Relaxed surfaces of KAuTe (P63/mmc)

Miller indices refer to the conventional cell with roughly a = 4.7 Å, c = 9.9 Å. A slab's termination, or an adsorbate's site, needn't be the most stable one. Unless it was free, the lattice is the bulk crystal's, which may come from another functional.

A (11-24) slab (14 Au, 14 K and 14 Te atoms), relaxed in r2SCAN:
42
Lattice="8.1606 0 0 0 13.5906 0 0 0 25.7454" pbc="T T F"
Te 1.527 0.122 7.407
Te 6.633 6.917 7.407
K 0.041 3.302 7.757
K 8.119 10.097 7.757
Au 0.878 6.422 8.241
Au 7.283 13.217 8.241
Au 5.853 5.29 9.337
Au 2.307 12.086 9.337
Te 2.869 5.23 9.447
Te 5.291 12.025 9.447
K 4.031 1.8 9.462
K 4.129 8.595 9.462
Te 6.796 3.562 11.14
Au 1.388 3.701 11.092
Te 1.365 10.357 11.14
Au 6.773 10.496 11.092
K 0.007 0.214 11.296
K 8.154 7.009 11.296
Te 2.647 2.026 12.873
Au 5.344 2.026 12.873
K 4.08 5.424 12.873
Au 2.817 8.821 12.873
Te 5.514 8.821 12.873
K 4.08 12.219 12.873
K 0.007 3.838 14.449
K 8.154 10.633 14.449
Te 6.796 0.49 14.605
Te 1.365 7.285 14.605
Au 1.388 0.352 14.653
Au 6.773 7.147 14.653
K 4.031 2.252 16.283
Te 5.291 5.617 16.298
K 4.129 9.048 16.283
Te 2.869 12.413 16.298
Au 2.307 5.557 16.408
Au 5.853 12.352 16.408
Au 7.283 4.426 17.504
Au 0.878 11.221 17.504
K 0.041 0.75 17.989
K 8.119 7.546 17.989
Te 1.527 3.93 18.339
Te 6.633 10.725 18.339

A (11-23) slab (24 Au, 24 K and 24 Te atoms), relaxed in r2SCAN:
72
Lattice="12.7477 0 0 -5.2241 15.4625 0 0 0 27.0218" pbc="T T F"
Te 6.163 7.927 7.811
Te 8.845 0.338 7.86
K 7.056 15.296 7.965
Te 1.083 2.866 8.721
K 3.408 5.481 8.708
Te -1.553 10.708 8.717
Au 6.615 5.565 8.762
K 0.862 13.237 8.767
Au 4.093 13.429 8.812
K 9.757 3.492 9.433
K 7.309 10.81 9.505
Au -0.078 5.002 9.672
Au -2.749 12.81 9.659
Au 4.771 8.246 10.002
Au 7.406 0.663 10.05
Te 6.35 3.406 10.209
Te 3.852 11.222 10.191
K 1.064 9.032 10.642
K 3.616 1.272 10.738
Au -0.102 2.041 10.932
Te -1.609 6.683 10.941
Au -2.592 9.773 10.942
Te -4.297 14.402 11.037
K 7.549 6.867 11.575
K 4.872 14.614 11.717
Au 4.749 4.625 11.965
Au 2.189 12.334 11.961
Te 1.139 14.827 12.135
Te 3.759 7.111 12.181
K -1.447 12.429 12.731
K 1.12 4.734 12.782
Au 10.396 4.924 12.806
Au 7.756 12.555 12.864
Te 11.091 2.294 13.042
Te 8.551 9.978 13.032
K 7.5 2.559 13.516
K 4.935 10.256 13.506
Te 3.884 2.837 13.99
Te 1.344 10.522 13.979
Au 4.68 0.26 14.158
Au 2.04 7.891 14.216
K -1.433 8.081 14.24
K 1.134 0.386 14.291
Te 8.676 5.704 14.841
Te 6.072 13.451 14.887
Au 10.246 0.481 15.061
Au 7.686 8.19 15.057
K 2.34 13.663 15.304
K 4.887 5.948 15.447
Te -1.24 13.876 15.985
Au 2.28 3.042 16.08
Te 1.296 6.132 16.081
Au -0.21 10.774 16.09
K 8.82 11.543 16.284
K 11.372 3.783 16.38
Te 8.583 1.593 16.831
Te 6.086 9.409 16.813
Au 7.664 4.569 17.019
Au 5.029 12.152 16.972
Au 2.437 0.005 17.363
Au -0.235 7.813 17.35
K 5.126 2.005 17.516
K 2.678 9.323 17.589
Au 3.118 14.849 18.209
Te 1.241 2.107 18.304
Au 5.82 7.25 18.26
K 9.027 7.334 18.314
Te -1.395 9.95 18.301
K 6.349 15.04 18.254
K 0.155 12.982 19.056
Te 6.272 4.888 19.21
Te 3.59 12.477 19.162

A (11-22) slab (10 Au, 10 K and 10 Te atoms), relaxed in r2SCAN:
30
Lattice="8.1606 0 0 0 10.8678 0 0 0 26.1743" pbc="T T F"
K 0.001 4.08 7.998
Te 2.525 6.481 8.436
Te 1.514 1.002 8.469
Au 7.275 0.867 9.442
Au 4.913 6.121 9.375
K 0.009 8.637 9.823
K 4.011 3.082 9.925
Au 2.363 0.128 10.822
Au 1.777 5.534 10.779
Te 5.317 0.082 10.978
Te 6.88 5.472 10.953
K 4.039 7.856 12.055
K 0.015 2.351 12.189
Te 2.722 4.576 13.087
Au 5.457 4.576 13.087
Te 1.324 10.01 13.087
Au 6.738 10.01 13.087
K 0.015 6.802 13.985
K 4.039 1.297 14.119
Te 6.88 3.68 15.221
Te 5.317 9.071 15.197
Au 1.777 3.618 15.395
Au 2.363 9.024 15.352
K 4.011 6.07 16.249
K 0.009 0.515 16.352
Au 7.275 8.285 16.732
Au 4.913 3.031 16.799
Te 2.525 2.672 17.738
Te 1.514 8.15 17.706
K 0.001 5.073 18.176

A (11-20) slab (10 Au, 10 K and 10 Te atoms), relaxed in r2SCAN:
30
Lattice="8.1606 0 0 0 9.7934 0 0 0 24.983" pbc="T T F"
Te 1.51 2.448 7.496
Te 6.651 7.345 7.496
K 4.08 0 7.864
K 4.08 4.897 7.864
Au 7.245 2.448 8.419
Au 0.916 7.345 8.419
Au 2.406 2.448 9.985
Au 5.755 7.345 9.985
Te 5.322 2.448 10.192
Te 2.839 7.345 10.192
K 0 0 10.258
K 0 4.897 10.258
K 4.08 0 12.492
Te 1.397 2.448 12.492
Au 6.812 2.448 12.492
K 4.08 4.897 12.492
Au 1.349 7.345 12.492
Te 6.764 7.345 12.492
K 0 0 14.725
K 0 4.897 14.725
Te 5.322 2.448 14.791
Te 2.839 7.345 14.791
Au 2.406 2.448 14.998
Au 5.755 7.345 14.998
Au 7.245 2.448 16.564
Au 0.916 7.345 16.564
K 4.08 0 17.119
K 4.08 4.897 17.119
Te 1.51 2.448 17.487
Te 6.651 7.345 17.487
